Relaxed crystal structures

In2NbS2 (P63/mmc), relaxed in vdW-DF-cx:
{"group": "P6_3/mmc", "cell": {"a": 3.293, "c": 22.904}, "sites": [["Nb", "2b", 0, 0, 0.25], ["S", "4f", "1/3", "2/3", 0.1816], ["In", "4f", "1/3", "2/3", 0.0631]]}

In2MoS2 (P-6m2), relaxed in vdW-DF-cx:
{"group": "P-6m2", "cell": {"a": 3.151, "c": 12.446}, "sites": [["Mo", "1a", 0, 0, 0], ["S", "2h", "1/3", "2/3", 0.1268], ["In", "2h", "1/3", "2/3", 0.376]]}

Tl2NbS2 (P63/mmc), relaxed in vdW-DF-cx:
{"group": "P6_3/mmc", "cell": {"a": 3.326, "c": 23.956}, "sites": [["Nb", "2b", 0, 0, 0.25], ["S", "4f", "1/3", "2/3", 0.1852], ["Tl", "4f", "1/3", "2/3", 0.0669]]}

Na2LuS2 (P-3m1), relaxed in vdW-DF-cx:
{"group": "P-3m1", "cell": {"a": 3.841, "c": 9.986}, "sites": [["Lu", "1a", 0, 0, 0], ["S", "2d", "1/3", "2/3", 0.1497], ["Na", "2d", "1/3", "2/3", 0.6641]]}

Hf2SeS2 (P3m1), relaxed in vdW-DF-cx:
{"group": "P3m1", "cell": {"a": 3.652, "c": 8.971}, "sites": [["S", "1a", 0, 0, 0], ["Hf", "1b", "1/3", "2/3", 0.1606], ["Se", "1c", "2/3", "1/3", 0.3405], ["Hf", "1c", "2/3", "1/3", 0.8377], ["S", "1b", "1/3", "2/3", 0.6792]]}

Ta2CS2 (P-3m1), relaxed in vdW-DF-cx:
{"group": "P-3m1", "cell": {"a": 3.256, "c": 17}, "sites": [["Ta", "1a", 0, 0, 0], ["C", "2d", "1/3", "2/3", 0.0747], ["Ta", "2d", "1/3", "2/3", 0.8577], ["S", "2c", 0, 0, 0.2378], ["S", "2d", "1/3", "2/3", 0.4073], ["Ta", "1b", 0, 0, 0.5]]}

Ta2BS2 (P-3m1), relaxed in optB86b-vdW:
{"group": "P-3m1", "cell": {"a": 3.309, "c": 8.705}, "sites": [["Ta", "2d", "1/3", "2/3", 0.1447], ["B", "1a", 0, 0, 0], ["S", "2d", "1/3", "2/3", 0.6727]]}

Ta2BS2 (P63/mmc), relaxed in optB86b-vdW:
{"group": "P6_3/mmc", "cell": {"a": 3.334, "c": 17.271}, "sites": [["Ta", "4e", 0, 0, 0.1698], ["B", "2d", "1/3", "2/3", 0.75], ["S", "4f", "1/3", "2/3", 0.0805]]}

Ta2CS2 (R-3m), relaxed in vdW-DF-cx:
{"group": "R-3m", "cell": {"a": 3.259, "c": 25.581}, "sites": [["C", "3a", 0, 0, 0], ["Ta", "6c", 0, 0, 0.3795], ["S", "6c", 0, 0, 0.2237]]}

Ta2CS2 (R-3m), relaxed in LDA:
{"group": "R-3m", "cell": {"a": 3.228, "c": 25.136}, "sites": [["C", "3a", 0, 0, 0], ["Ta", "6c", 0, 0, 0.38], ["S", "6c", 0, 0, 0.2226]]}
